Relaxed structures: Pm-3m LaPd3(110) on Ama2 Sr2GeSe4(100)

3 cells of LaPd3(110) on 2 of Sr2GeSe4(100), with [1-11] along [001]; the film is strained by +3.0% and +2.7% in the plane and −2.0% along its normal. The learned potential PET-MAD placed the film on the substrate, for up to three pairs of terminations. DFT then relaxed up to 6 Å on each side of the interface, with the rest of the substrate held and the rest of the film rigid, and the same atoms of each slab alone.

The interface (8 Ge, 12 La, 36 Pd, 32 Se and 16 Sr atoms), relaxed in r2SCAN+rVV10:
104
Lattice="4.2842 6.0814 0 -8.6325 6.0814 0 0 0 44.8" pbc="T T F"
Sr -8.513 6.021 6.939
Se 1.458 6.851 7.177
Se -5.486 6.53 7.255
Se -2.142 7.583 8.732
Se -2.486 4.255 8.957
Ge -4.462 7.771 8.992
Ge -2.149 1.953 9.107
Se -4.857 10.132 9.072
Se 0.225 1.731 9.184
Sr 0.637 4.69 9.241
Sr -5.51 4.27 9.466
Se -5.17 6.9 11.081
Se 1.234 7.047 11.081
Sr -2.142 6.195 11.552
Sr -4.351 12.145 11.631
Se -0.351 3.495 12.256
Se -2.526 9.577 12.256
Sr -2.434 2.212 14.205
Ge -6.107 4.638 14.205
Ge 0.352 4.638 14.205
Se -3.778 5.083 14.205
Se 2.68 5.083 14.205
Se -7.174 6.765 14.205
Se -0.715 6.765 14.205
Sr -4.608 8.293 14.205
Se -0.351 3.495 16.153
Se -2.526 9.577 16.153
Sr 0.001 0.002 16.778
Sr -2.173 6.083 16.778
Se -5.223 6.927 17.404
Se 1.236 6.927 17.404
Se 0.153 1.604 19.352
Ge -2.209 1.893 19.352
Se -2.574 4.235 19.352
Sr -5.73 4.534 19.352
Sr 0.728 4.534 19.352
Se -2.021 7.685 19.352
Ge -4.383 7.974 19.352
Se -4.748 10.316 19.352
Se -5.223 6.927 21.3
Se 1.236 6.927 21.3
Sr -8.389 6.339 22.062
Sr -1.929 6.453 22.143
Se -2.793 9.611 22.616
Se -0.063 3.654 22.704
Sr -5.646 8.973 23.395
Se -3.859 4.707 23.629
Sr -2.486 2.236 24.226
Se 2.79 5.59 24.446
Ge -1.738 10.307 24.691
Ge 0.549 4.731 24.874
Se -6.686 6.683 24.99
Se -0.821 6.959 25.215
Sr -3.691 6.183 26.168
Se -1.392 2.496 27.068
Se -4.764 10.285 27.345
La -0.107 5.196 27.945
La -1.539 9.098 27.922
La -7.341 7.086 27.953
Pd -3.047 4.006 28.189
Pd 2.541 6.278 28.174
Pd -4.425 8.049 28.293
Pd 2.054 3.646 29.431
Pd -5.108 5.549 29.406
Pd -2.285 6.596 29.409
Pd -0.718 2.604 29.594
Pd 0.435 7.599 29.589
Pd -3.566 10.707 29.58
Pd -0.106 5.096 30.892
Pd -7.242 7.155 30.866
Pd -1.542 9.153 30.886
La 2.77 6.125 31.05
La -2.978 4.101 31.05
La -4.387 8.127 31.087
Pd 2.022 3.573 32.336
Pd -0.784 2.583 32.372
Pd -5.17 5.594 32.351
Pd -2.208 6.627 32.366
Pd 0.597 7.63 32.401
Pd -3.676 10.702 32.373
Pd -2.961 4.093 33.846
Pd 2.772 6.12 33.846
Pd -4.41 8.147 33.846
La -0.094 5.108 33.908
La -7.277 7.135 33.908
La -1.544 9.162 33.908
Pd -0.873 2.549 35.198
Pd 2.14 3.613 35.196
Pd -5.043 5.64 35.196
Pd -2.322 6.603 35.198
Pd 0.69 7.667 35.196
Pd -3.771 10.657 35.198
Pd -0.095 5.102 36.741
Pd -7.278 7.13 36.741
Pd -1.544 9.157 36.741
La -2.962 4.091 36.901
La 2.772 6.118 36.901
La -4.411 8.145 36.901
Pd -0.687 2.605 37.893
Pd 1.944 3.541 37.889
Pd -5.239 5.568 37.889
Pd -2.136 6.66 37.893
Pd 0.495 7.595 37.889
Pd -3.586 10.714 37.893

The strained slab of Pm-3m LaPd3(110) alone (12 La and 36 Pd atoms), relaxed in r2SCAN+rVV10:
48
Lattice="4.2842 6.0814 0 -8.6325 6.0814 0 0 0 23.04" pbc="T T F"
La -0.059 5.116 6.657
La -7.242 7.143 6.657
La -1.508 9.171 6.657
Pd -2.927 4.098 6.801
Pd 2.807 6.125 6.801
Pd -4.376 8.152 6.801
Pd -0.739 2.592 7.952
Pd 2.07 3.578 7.953
Pd -5.113 5.605 7.953
Pd -2.189 6.646 7.952
Pd 0.62 7.632 7.953
Pd -3.638 10.701 7.952
Pd -0.059 5.111 9.44
Pd -7.242 7.138 9.44
Pd -1.509 9.166 9.44
La -2.926 4.098 9.55
La 2.808 6.125 9.55
La -4.375 8.153 9.55
Pd -0.736 2.585 10.893
Pd 2.066 3.583 10.892
Pd -5.117 5.611 10.892
Pd -2.185 6.639 10.893
Pd 0.616 7.638 10.892
Pd -3.635 10.694 10.893
Pd -2.927 4.097 12.368
La -0.061 5.112 12.43
Pd 2.806 6.124 12.368
La -7.244 7.139 12.43
Pd -4.377 8.151 12.368
La -1.51 9.166 12.43
Pd -0.839 2.552 13.72
Pd 2.173 3.616 13.718
Pd -5.01 5.644 13.718
Pd -2.288 6.606 13.72
Pd 0.724 7.671 13.718
Pd -3.738 10.661 13.72
Pd -0.061 5.106 15.264
Pd -7.244 7.133 15.264
Pd -1.51 9.16 15.264
La -2.928 4.094 15.423
La 2.805 6.121 15.423
La -4.378 8.148 15.423
Pd -0.653 2.609 16.415
Pd 1.978 3.544 16.412
Pd -5.205 5.571 16.412
Pd -2.103 6.663 16.415
Pd 0.528 7.598 16.412
Pd -3.552 10.717 16.415

The interface (8 Ge, 12 La, 36 Pd, 32 Se and 16 Sr atoms), relaxed in r2SCAN+rVV10:
104
Lattice="4.2842 6.0814 0 -8.6325 6.0814 0 0 0 44.8" pbc="T T F"
Sr -8.513 6.021 6.811
Se 1.458 6.851 7.05
Se -5.486 6.53 7.127
Se -2.142 7.583 8.605
Se -2.486 4.255 8.83
Ge -4.462 7.771 8.864
Se -4.857 10.132 8.944
Ge -2.149 1.953 8.98
Se 0.225 1.731 9.057
Sr 0.637 4.69 9.113
Sr -5.51 4.27 9.338
Se -5.17 6.9 10.954
Se 1.234 7.047 10.953
Sr -2.142 6.195 11.424
Sr -4.351 12.145 11.503
Se -0.351 3.495 12.129
Se -2.526 9.577 12.129
Sr -2.434 2.212 14.077
Ge -6.107 4.638 14.077
Ge 0.352 4.638 14.077
Se -3.778 5.083 14.077
Se 2.68 5.083 14.077
Se -7.174 6.765 14.077
Se -0.715 6.765 14.077
Sr -4.608 8.293 14.077
Se -0.351 3.495 16.025
Se -2.526 9.577 16.025
Sr 0.001 0.002 16.651
Sr -2.173 6.083 16.651
Se -5.223 6.927 17.276
Se 1.236 6.927 17.276
Se 0.153 1.604 19.224
Ge -2.209 1.893 19.224
Se -2.574 4.235 19.224
Sr -5.73 4.534 19.224
Sr 0.728 4.534 19.224
Se -2.021 7.685 19.224
Ge -4.383 7.974 19.224
Se -4.748 10.316 19.224
Se -5.223 6.927 21.172
Se 1.236 6.927 21.172
Sr -1.931 6.38 21.882
Sr -8.421 6.113 22.036
Se -0.139 3.553 22.259
Se -2.603 9.527 22.658
Se -3.841 5.107 23.693
Sr -2.585 2.335 23.767
Sr -5.042 8.253 24.001
Ge 0.311 4.606 24.372
Se 2.615 5.074 24.698
Ge -5.922 4.361 24.767
Se -0.627 6.825 24.761
Se -7.218 6.427 25.11
Se -0.645 3.004 25.992
Sr -2.793 5.445 26.402
Se -3.975 8.389 26.872
Pd -1.305 9.643 27.025
Pd -0.075 6.187 27.181
Pd 0.055 0.946 27.617
La 2.219 4.475 28.017
La -5.697 6.377 28.241
La -3.287 2.372 28.329
Pd -3.572 10.586 28.304
Pd -0.612 3.713 28.429
Pd -2.163 7.507 28.576
Pd -2.948 4.962 29.753
Pd -1.248 9.968 29.838
Pd 1.297 1.99 29.852
Pd 0.061 6.024 29.871
Pd 2.821 6.915 29.858
Pd -4.635 8.744 29.936
Pd 2.085 4.412 31.141
Pd -5.147 6.345 31.214
Pd 0.689 8.465 31.248
La -3.702 11.441 31.213
La -0.812 3.45 31.32
La -2.237 7.443 31.289
Pd -2.962 4.9 32.697
Pd -0.095 5.913 32.697
Pd 2.772 6.927 32.697
Pd -7.278 7.94 32.697
Pd -4.411 8.954 32.697
Pd -1.544 9.967 32.697
La 2.061 4.391 34.114
La -5.122 6.419 34.114
La 0.612 8.446 34.114
Pd -0.77 3.391 34.189
Pd -2.219 7.446 34.189
Pd -3.669 11.5 34.189
Pd -2.855 4.938 35.474
Pd 2.878 6.965 35.474
Pd -4.305 8.992 35.474
Pd 1.291 1.837 35.658
Pd -0.159 5.892 35.658
Pd -1.608 9.946 35.658
Pd 1.889 4.336 36.87
Pd -5.294 6.363 36.87
Pd 0.439 8.39 36.87
La -0.911 3.347 37.163
La -2.36 7.402 37.163
La -3.81 11.456 37.163
Pd -3.573 4.692 38.022
Pd 2.161 6.719 38.022
Pd -5.022 8.746 38.022

The strained slab of Pm-3m LaPd3(110) alone (12 La and 36 Pd atoms), relaxed in r2SCAN+rVV10:
48
Lattice="4.2842 6.0814 0 -8.6325 6.0814 0 0 0 24" pbc="T T F"
Pd -1.239 9.76 6.525
Pd -1.091 5.877 7.075
Pd 0.04 0.796 7.333
La 0.793 8.366 7.626
La -5.17 6.39 7.696
Pd -3.52 10.482 7.703
La 2.105 4.461 7.762
Pd -0.702 3.37 7.944
Pd -2.625 7.838 7.881
Pd -2.909 4.939 9.116
Pd 2.661 6.956 9.35
Pd -7.251 8.023 9.309
Pd -1.275 9.995 9.275
Pd 0.092 5.926 9.376
Pd -4.681 8.814 9.402
Pd -5.088 6.352 10.634
Pd 0.657 8.491 10.642
La -3.664 11.477 10.571
Pd 2.09 4.414 10.681
La -2.206 7.44 10.659
La -0.802 3.407 10.766
Pd -2.932 4.912 12.14
Pd -0.065 5.925 12.14
Pd 2.801 6.939 12.14
Pd -7.248 7.952 12.14
Pd -4.381 8.966 12.14
Pd -1.515 9.98 12.14
Pd -0.74 3.404 13.631
La 2.091 4.404 13.557
La -5.092 6.431 13.557
Pd -2.19 7.458 13.631
La 0.641 8.458 13.557
Pd -3.639 11.512 13.631
Pd -2.826 4.95 14.917
Pd 2.908 6.978 14.917
Pd -4.275 9.005 14.917
Pd -0.129 5.904 15.101
Pd -7.312 7.931 15.101
Pd -1.579 9.958 15.101
Pd 1.919 4.348 16.312
Pd -5.264 6.375 16.312
Pd 0.469 8.402 16.312
La -0.881 3.36 16.605
La -2.331 7.414 16.605
La -3.78 11.468 16.605
Pd -3.543 4.704 17.465
Pd 2.191 6.731 17.465
Pd -4.992 8.758 17.465

The interface (8 Ge, 12 La, 36 Pd, 32 Se and 16 Sr atoms), relaxed in r2SCAN+rVV10:
104
Lattice="4.2842 6.0814 0 -8.6325 6.0814 0 0 0 44.8" pbc="T T F"
Sr -8.513 6.021 7.173
Se 1.458 6.851 7.412
Se -5.486 6.53 7.489
Se -2.142 7.583 8.967
Se -2.486 4.255 9.192
Ge -4.462 7.771 9.226
Ge -2.149 1.953 9.342
Se -4.857 10.132 9.306
Se 0.225 1.731 9.419
Sr 0.637 4.69 9.475
Sr -5.51 4.27 9.7
Se -5.17 6.9 11.315
Se 1.234 7.047 11.315
Sr -2.142 6.195 11.786
Sr -4.351 12.145 11.865
Se -0.351 3.495 12.491
Se -2.526 9.577 12.491
Sr -2.434 2.212 14.439
Ge -6.107 4.638 14.439
Ge 0.352 4.638 14.439
Se -3.778 5.083 14.439
Se 2.68 5.083 14.439
Se -7.174 6.765 14.439
Se -0.715 6.765 14.439
Sr -4.608 8.293 14.439
Se -0.351 3.495 16.387
Se -2.526 9.577 16.387
Sr 0.001 0.002 17.013
Sr -2.173 6.083 17.013
Se -5.223 6.927 17.638
Se 1.236 6.927 17.638
Se 0.153 1.604 19.586
Ge -2.209 1.893 19.586
Se -2.574 4.235 19.586
Sr -5.73 4.534 19.586
Sr 0.728 4.534 19.586
Se -2.021 7.685 19.586
Ge -4.383 7.974 19.586
Se -4.748 10.316 19.586
Se -5.223 6.927 21.534
Se 1.236 6.927 21.534
Sr -2.047 6.262 22.205
Sr -8.503 6.081 22.263
Se 0.106 3.516 22.698
Se -3.077 9.245 22.906
Se -4.049 4.314 23.243
Sr -5.725 8.655 24.183
Sr -2.642 2.099 24.458
Ge 0.374 4.798 24.742
Ge -1.695 9.868 24.729
Se 2.674 5.411 25.148
Se -6.949 6.092 25.07
Se -0.989 6.719 25.172
Sr -3.933 5.697 25.891
Se -0.389 3.053 26.213
Se -3.797 8.455 26.867
Pd -0.858 8.888 26.873
Pd -7.377 7.385 27.253
Pd -2.481 3.696 27.491
Pd 0.205 5.18 27.683
Pd 2.811 6.094 27.652
Pd -5.154 7.282 28.622
La -3.388 10.801 28.612
Pd -4.573 4.711 28.768
La -1.974 6.65 28.859
Pd 0.759 7.65 28.914
Pd 2.259 3.681 28.991
La -0.522 2.526 29.156
Pd 3.07 6.065 30.419
Pd -2.558 4.089 30.506
Pd 0.204 5.136 30.466
Pd -7.091 7.103 30.479
Pd -1.285 9.064 30.508
Pd -3.882 8.323 30.617
La 2.409 3.58 31.844
La -4.813 5.637 31.756
Pd -1.934 6.585 31.842
Pd -3.362 10.763 31.798
La 0.918 7.623 31.866
Pd -0.486 2.565 31.951
Pd -2.648 4.093 33.318
Pd 0.228 5.11 33.321
Pd 3.085 6.12 33.318
Pd -6.955 7.138 33.321
Pd -4.098 8.147 33.318
Pd -1.221 9.165 33.321
La -0.487 2.575 34.724
La -1.937 6.63 34.724
La -3.386 10.684 34.724
Pd 2.38 3.585 34.832
Pd -4.803 5.612 34.832
Pd 0.931 7.639 34.832
Pd -2.704 4.072 36.29
Pd 0.284 5.133 36.297
Pd 3.03 6.099 36.29
Pd -6.899 7.16 36.297
Pd -4.153 8.126 36.29
Pd -1.165 9.187 36.297
Pd -0.485 2.573 37.455
Pd -1.934 6.627 37.455
Pd -3.384 10.681 37.455
La 2.385 3.597 37.648
La -4.798 5.624 37.648
La 0.935 7.651 37.648

The strained slab of Pm-3m LaPd3(110) alone (12 La and 36 Pd atoms), relaxed in r2SCAN+rVV10:
48
Lattice="4.2842 6.0814 0 -8.6325 6.0814 0 0 0 23.04" pbc="T T F"
Pd -2.826 4.039 6.599
Pd 0.297 5.125 6.597
Pd 2.908 6.066 6.599
Pd -6.886 7.152 6.597
Pd -4.275 8.093 6.599
Pd -1.153 9.179 6.597
La -0.539 2.557 7.617
La -1.988 6.611 7.617
La -3.438 10.665 7.617
Pd 2.328 3.569 7.793
Pd -4.855 5.596 7.793
Pd 0.878 7.623 7.793
Pd -2.636 4.092 9.285
Pd 0.115 5.08 9.284
Pd 3.098 6.119 9.285
Pd -7.068 7.107 9.284
Pd -4.085 8.146 9.285
Pd -1.334 9.134 9.284
Pd -0.536 2.559 10.641
La 2.33 3.573 10.627
La -4.853 5.6 10.627
Pd -1.985 6.613 10.641
La 0.881 7.627 10.627
Pd -3.435 10.668 10.641
Pd -2.698 4.078 12.099
Pd 0.178 5.096 12.102
Pd 3.035 6.105 12.099
Pd -7.005 7.123 12.102
Pd -4.148 8.133 12.099
Pd -1.271 9.15 12.102
La -0.538 2.561 13.505
La -1.987 6.615 13.505
La -3.437 10.669 13.505
Pd 2.33 3.57 13.612
Pd -4.853 5.597 13.612
Pd 0.881 7.624 13.612
Pd -2.754 4.057 15.071
Pd 0.234 5.118 15.078
Pd 2.98 6.084 15.071
Pd -6.949 7.145 15.078
Pd -4.203 8.111 15.071
Pd -1.215 9.172 15.078
Pd -0.535 2.558 16.235
Pd -1.984 6.612 16.235
Pd -3.434 10.666 16.235
La 2.334 3.582 16.429
La -4.849 5.609 16.429
La 0.885 7.636 16.429
